Relaxed structures: Fddd RuAl2(111) on I4/mmm Sr4P2O(001)

4 cells of RuAl2(111) on 4 of Sr4P2O(001), with [1-10] along [010]; the film is strained by +3.8% and −0.8% in the plane and −0.6% along its normal. The learned potential PET-MAD placed the film on the substrate, for up to three pairs of terminations. DFT then relaxed up to 6 Å on each side of the interface, with the rest of the substrate held and the rest of the film rigid, and the same atoms of each slab alone.

The interface (96 Al, 12 O, 24 P, 48 Ru and 48 Sr atoms), relaxed in r2SCAN+rVV10:
228
Lattice="4.796 0 0 0 19.1839 0 0 0 60.48" pbc="T T F"
Sr 0.003 0.01 7.927
Sr 0.003 4.806 7.927
Sr 0.003 9.601 7.927
Sr 0.003 14.398 7.927
P 2.391 2.393 8.493
P 2.391 7.189 8.493
P 2.391 11.985 8.493
P 2.391 16.781 8.493
O 4.795 -0.001 10.52
O 4.795 4.795 10.52
O 4.795 9.591 10.52
O 4.795 14.387 10.52
Sr 2.397 0 10.636
Sr 4.793 2.398 10.64
Sr 2.397 4.796 10.636
Sr 4.793 7.194 10.64
Sr 2.397 9.592 10.636
Sr 4.793 11.99 10.64
Sr 2.397 14.388 10.636
Sr 4.793 16.786 10.64
P 2.398 2.398 12.847
P 2.398 7.194 12.847
P 2.398 11.99 12.847
P 2.398 16.786 12.847
Sr 0 0 13.483
Sr 0 4.796 13.483
Sr 0 9.592 13.483
Sr 0 14.388 13.483
Sr 2.398 2.398 15.875
Sr 2.398 7.194 15.875
Sr 2.398 11.99 15.875
Sr 2.398 16.786 15.875
P 0 0 16.512
P 0 4.796 16.512
P 0 9.592 16.512
P 0 14.388 16.512
Sr 2.398 0 18.666
Sr 0 2.398 18.666
O 2.398 2.398 18.666
Sr 2.398 4.796 18.666
Sr 0 7.194 18.666
O 2.398 7.194 18.666
Sr 2.398 9.592 18.666
Sr 0 11.99 18.666
O 2.398 11.99 18.666
Sr 2.398 14.388 18.666
Sr 0 16.786 18.666
O 2.398 16.786 18.666
P 0 0 20.821
P 0 4.796 20.821
P 0 9.592 20.821
P 0 14.388 20.821
Sr 2.398 2.398 21.457
Sr 2.398 7.194 21.457
Sr 2.398 11.99 21.457
Sr 2.398 16.786 21.457
Sr 0 0 23.849
Sr 0 4.796 23.849
Sr 0 9.592 23.849
Sr 0 14.388 23.849
P 2.398 2.398 24.485
P 2.398 7.194 24.485
P 2.398 11.99 24.485
P 2.398 16.786 24.485
O 0.038 19.169 26.339
O 0.116 4.772 26.461
O 4.777 9.567 26.472
Sr 2.25 14.372 26.524
O 4.641 14.369 26.523
Sr 0.109 2.366 26.643
Sr 2.513 4.767 26.591
Sr 0.078 7.165 26.593
Sr 2.381 9.547 26.589
Sr 4.735 11.964 26.583
Sr 2.435 19.171 26.612
Sr 4.687 16.797 26.664
P 2.263 11.835 28.74
P 2.749 2.455 28.809
P 2.659 7.088 28.763
P 2.002 16.523 28.823
Sr 4.178 14.345 29.372
Sr 4.551 9.693 29.465
Sr 0.301 4.888 29.578
Sr 1.022 19.176 30.065
Al 3.662 2.161 31.015
Al 2.863 6.821 31.15
Al 2.157 11.505 31.172
Al 1.507 16.021 31.216
Al 3.403 17.871 32.125
Al 1.867 3.557 32.217
Al 0.813 8.347 32.208
Al 4.63 13.105 32.226
Ru 4.732 10.677 32.434
Ru 3.701 15.428 32.449
Ru 0.971 5.87 32.484
Ru 2.304 0.954 32.571
Ru 4.526 3.01 33.229
Ru 1.164 17.399 33.296
Al 3.396 5.276 33.426
Ru 3.439 7.8 33.36
Ru 2.385 12.591 33.386
Al 4.723 0.469 33.464
Al 2.323 10.058 33.467
Al 1.27 14.838 33.548
Al 3.622 16.849 34.53
Al 2.339 2.45 34.574
Al 1.17 7.259 34.577
Al 0.035 12.036 34.573
Al 0.953 4.69 34.803
Al 4.648 9.494 34.81
Al 3.577 14.286 34.826
Al 2.278 19.049 34.862
Al 4.684 1.87 35.706
Al 3.513 6.656 35.702
Al 2.36 11.446 35.712
Al 1.143 16.264 35.719
Ru 3.525 4.132 36.034
Ru 4.764 18.532 36.043
Ru 2.357 8.933 36.055
Ru 1.196 13.738 36.053
Ru 2.379 1.316 36.938
Ru 1.18 6.112 36.938
Ru 4.777 10.908 36.938
Ru 3.578 15.704 36.938
Al 1.216 3.577 37.232
Al 0.017 8.373 37.232
Al 3.614 13.169 37.232
Al 2.415 17.965 37.232
Al 0.05 0.764 38.154
Al 3.647 5.56 38.154
Al 2.448 10.356 38.154
Al 1.249 15.152 38.154
Al 3.56 3.003 38.465
Al 2.361 7.799 38.465
Al 1.162 12.595 38.465
Al 4.759 17.391 38.465
Al 2.39 0.2 39.385
Al 1.191 4.996 39.385
Al 4.788 9.792 39.385
Al 3.589 14.588 39.385
Ru 1.226 2.457 39.679
Ru 0.027 7.253 39.679
Ru 3.624 12.049 39.679
Ru 2.425 16.845 39.679
Ru 3.643 4.429 40.591
Ru 2.445 9.225 40.591
Ru 1.246 14.021 40.591
Ru 0.047 18.817 40.591
Al 3.68 1.894 40.885
Al 2.481 6.69 40.885
Al 1.282 11.486 40.885
Al 0.083 16.282 40.885
Al 1.315 3.877 41.807
Al 0.116 8.673 41.807
Al 3.713 13.469 41.807
Al 2.514 18.265 41.807
Al 1.228 1.32 42.118
Al 0.029 6.116 42.118
Al 3.626 10.912 42.118
Al 2.427 15.708 42.118
Al 3.655 3.313 43.038
Al 2.456 8.109 43.038
Al 1.257 12.905 43.038
Al 0.058 17.701 43.038
Ru 3.69 0.774 43.332
Ru 2.491 5.57 43.332
Ru 1.292 10.366 43.332
Ru 0.093 15.162 43.332
Ru 1.311 2.745 44.244
Ru 0.112 7.541 44.244
Ru 3.709 12.337 44.244
Ru 2.51 17.133 44.244
Al 1.348 0.21 44.538
Al 0.149 5.006 44.538
Al 3.746 9.802 44.538
Al 2.547 14.598 44.538
Al 3.779 2.194 45.46
Al 2.58 6.99 45.46
Al 1.381 11.786 45.46
Al 0.182 16.582 45.46
Al 2.493 4.433 45.771
Al 1.294 9.229 45.771
Al 0.095 14.025 45.771
Al 3.692 18.821 45.771
Al 1.323 1.629 46.691
Al 0.124 6.425 46.691
Al 3.721 11.221 46.691
Al 2.522 16.017 46.691
Ru 0.159 3.886 46.985
Ru 3.756 8.682 46.985
Ru 2.557 13.478 46.985
Ru 1.357 18.274 46.985
Ru 3.794 1.061 47.872
Ru 2.595 5.857 47.872
Ru 1.396 10.653 47.872
Ru 0.197 15.449 47.872
Al 2.622 3.315 48.204
Al 1.423 8.111 48.204
Al 0.224 12.907 48.204
Al 3.821 17.703 48.204
Al 1.488 0.486 49.121
Al 0.289 5.282 49.121
Al 3.886 10.078 49.121
Al 2.687 14.874 49.121
Al 0.182 2.724 49.458
Al 3.779 7.52 49.458
Al 2.58 12.316 49.458
Al 1.381 17.112 49.458
Al 3.859 0.026 50.297
Al 2.66 4.822 50.297
Al 1.461 9.618 50.297
Al 0.262 14.414 50.297
Ru 2.629 2.221 50.558
Ru 1.43 7.017 50.558
Ru 0.231 11.813 50.558
Ru 3.828 16.609 50.558
Ru 0.231 4.115 51.533
Ru 3.828 8.911 51.533
Ru 2.629 13.707 51.533
Ru 1.43 18.503 51.533
Al 0.497 1.652 51.962
Al 4.094 6.448 51.962
Al 2.895 11.244 51.962
Al 1.696 16.04 51.962
Al 2.678 3.731 52.552
Al 1.479 8.527 52.552
Al 0.28 13.323 52.552
Al 3.877 18.119 52.552

The strained slab of Fddd RuAl2(111) alone (96 Al and 48 Ru atoms), relaxed in r2SCAN+rVV10:
144
Lattice="4.796 0 0 0 19.1839 0 0 0 34.56" pbc="T T F"
Al 4.664 1.285 6.694
Al 3.466 6.081 6.694
Al 2.267 10.877 6.694
Al 1.068 15.672 6.694
Al 2.059 3.39 7.308
Al 0.86 8.186 7.308
Al 4.457 12.982 7.308
Al 3.258 17.778 7.308
Ru 2.307 0.92 7.729
Ru 1.108 5.716 7.729
Ru 4.705 10.512 7.729
Ru 3.507 15.308 7.729
Ru 4.72 2.825 8.669
Ru 3.521 7.621 8.669
Ru 2.322 12.417 8.669
Ru 1.123 17.213 8.669
Al 4.686 0.224 8.961
Al 3.486 5.02 8.961
Al 2.287 9.816 8.961
Al 1.088 14.612 8.961
Al 2.378 2.354 9.798
Al 1.18 7.15 9.798
Al 4.777 11.946 9.798
Al 3.578 16.742 9.798
Al 1.056 4.576 10.134
Al 4.653 9.372 10.134
Al 3.454 14.168 10.134
Al 2.256 18.964 10.134
Al 4.727 1.762 11.04
Al 3.529 6.558 11.04
Al 2.329 11.353 11.04
Al 1.131 16.149 11.04
Ru 3.56 4.016 11.367
Ru 2.361 8.812 11.367
Ru 1.162 13.608 11.367
Ru 4.76 18.404 11.367
Ru 2.384 1.2 12.258
Ru 1.185 5.996 12.258
Ru 4.782 10.792 12.258
Ru 3.583 15.588 12.258
Al 1.221 3.461 12.551
Al 0.022 8.257 12.551
Al 3.619 13.053 12.551
Al 2.42 17.849 12.551
Al 0.055 0.648 13.473
Al 3.652 5.444 13.473
Al 2.453 10.24 13.473
Al 1.254 15.036 13.473
Al 3.565 2.887 13.784
Al 2.366 7.683 13.784
Al 1.167 12.479 13.784
Al 4.764 17.275 13.784
Al 2.395 0.084 14.704
Al 1.196 4.88 14.704
Al 4.793 9.676 14.704
Al 3.594 14.472 14.704
Ru 1.231 2.341 14.998
Ru 0.032 7.137 14.998
Ru 3.629 11.933 14.998
Ru 2.43 16.729 14.998
Ru 3.648 4.312 15.91
Ru 2.449 9.108 15.91
Ru 1.25 13.904 15.91
Ru 0.051 18.7 15.91
Al 3.685 1.777 16.204
Al 2.486 6.573 16.204
Al 1.287 11.369 16.204
Al 0.088 16.165 16.204
Al 1.32 3.761 17.126
Al 0.121 8.557 17.126
Al 3.718 13.353 17.126
Al 2.519 18.149 17.126
Al 1.233 1.204 17.437
Al 0.034 6 17.437
Al 3.631 10.796 17.437
Al 2.432 15.592 17.437
Al 3.66 3.196 18.357
Al 2.461 7.992 18.357
Al 1.262 12.788 18.357
Al 0.063 17.584 18.357
Ru 3.695 0.657 18.651
Ru 2.495 5.453 18.651
Ru 1.296 10.249 18.651
Ru 0.098 15.045 18.651
Ru 1.316 2.629 19.563
Ru 0.117 7.425 19.563
Ru 3.714 12.221 19.563
Ru 2.515 17.017 19.563
Al 1.353 0.094 19.857
Al 0.154 4.89 19.857
Al 3.751 9.686 19.857
Al 2.552 14.482 19.857
Al 3.784 2.078 20.779
Al 2.584 6.873 20.779
Al 1.385 11.669 20.779
Al 0.186 16.465 20.779
Al 2.498 4.316 21.09
Al 1.299 9.112 21.09
Al 0.1 13.908 21.09
Al 3.696 18.704 21.09
Al 1.328 1.513 22.01
Al 0.129 6.309 22.01
Al 3.726 11.105 22.01
Al 2.527 15.901 22.01
Ru 0.163 3.77 22.304
Ru 3.76 8.566 22.304
Ru 2.561 13.362 22.304
Ru 1.362 18.158 22.304
Ru 3.799 0.945 23.191
Ru 2.6 5.741 23.191
Ru 1.401 10.537 23.191
Ru 0.202 15.332 23.191
Al 2.627 3.199 23.523
Al 1.428 7.995 23.523
Al 0.229 12.791 23.523
Al 3.826 17.587 23.523
Al 1.493 0.37 24.44
Al 0.294 5.166 24.44
Al 3.891 9.962 24.44
Al 2.692 14.758 24.44
Al 0.187 2.608 24.778
Al 3.784 7.404 24.778
Al 2.585 12.2 24.778
Al 1.386 16.996 24.778
Al 2.665 4.706 25.617
Al 1.466 9.502 25.617
Al 0.267 14.298 25.617
Al 3.864 19.094 25.617
Ru 2.634 2.104 25.877
Ru 1.435 6.901 25.877
Ru 0.236 11.697 25.877
Ru 3.833 16.492 25.877
Ru 0.236 3.999 26.852
Ru 3.833 8.794 26.852
Ru 2.634 13.591 26.852
Ru 1.435 18.387 26.852
Al 0.501 1.536 27.281
Al 4.098 6.332 27.281
Al 2.9 11.128 27.281
Al 1.7 15.924 27.281
Al 2.683 3.615 27.871
Al 1.484 8.411 27.871
Al 0.285 13.207 27.871
Al 3.882 18.003 27.871
